Relaxed surfaces of Pd2AgAu (R3m)

Miller indices refer to the conventional cell with roughly a = 2.8 Å, c = 27.8 Å. A slab's termination, or an adsorbate's site, needn't be the most stable one. Unless it was free, the lattice is the bulk crystal's, which may come from another functional.

A (0001) slab with H added as an adsorbate (Ag3Au3HPd6), relaxed in RPBE with the first 6 atoms held:
13
Lattice="0 5.0034 0 -4.3331 2.5017 0 0 0 21.3763" pbc="T T F"
Ag 0 0 5.96
Ag -1.444 2.502 5.96
Ag -2.889 5.003 5.96
Pd -2.889 1.668 8.291
Pd 0 1.668 8.291
Pd -1.444 4.17 8.291
Pd -1.438 0.83 10.565
Pd -2.889 3.344 10.565
Pd -0.007 3.332 10.565
Au -0.025 0.015 12.928
Au -1.419 2.516 12.928
Au -2.889 4.974 12.928
H -2.889 1.668 13.756

A (0001) slab with H added as an adsorbate (Ag3Au3HPd6), relaxed in RPBE with the first 6 atoms held:
13
Lattice="0 5.0034 0 -4.3331 2.5017 0 0 0 21.3763" pbc="T T F"
Au 0 0 5.941
Au -1.444 2.502 5.941
Au -2.889 5.003 5.941
Pd -1.444 0.834 8.308
Pd -2.889 3.336 8.308
Pd 0 3.336 8.308
Pd -2.872 1.676 10.576
Pd -4.332 4.151 10.576
Pd -1.459 4.178 10.576
Ag -1.436 2.503 12.913
Ag -2.892 5.005 12.913
Ag -4.33 7.497 12.913
H -4.331 5.836 13.891

A (0001) slab with H added as an adsorbate (Ag3Au3HPd6), relaxed in RPBE with the first 6 atoms held:
13
Lattice="0 5.0034 0 -4.3331 2.5017 0 0 0 21.3763" pbc="T T F"
Ag 0 0 5.96
Ag -1.444 2.502 5.96
Ag -2.889 5.003 5.96
Pd -2.889 1.668 8.291
Pd 0 1.668 8.291
Pd -1.444 4.17 8.291
Pd -1.423 0.821 10.556
Pd -2.911 3.323 10.556
Pd 0 3.361 10.556
Au -1.444 2.502 12.879
Au -2.889 5.003 12.879
Au 0 0 13.002
H 0 0 14.599
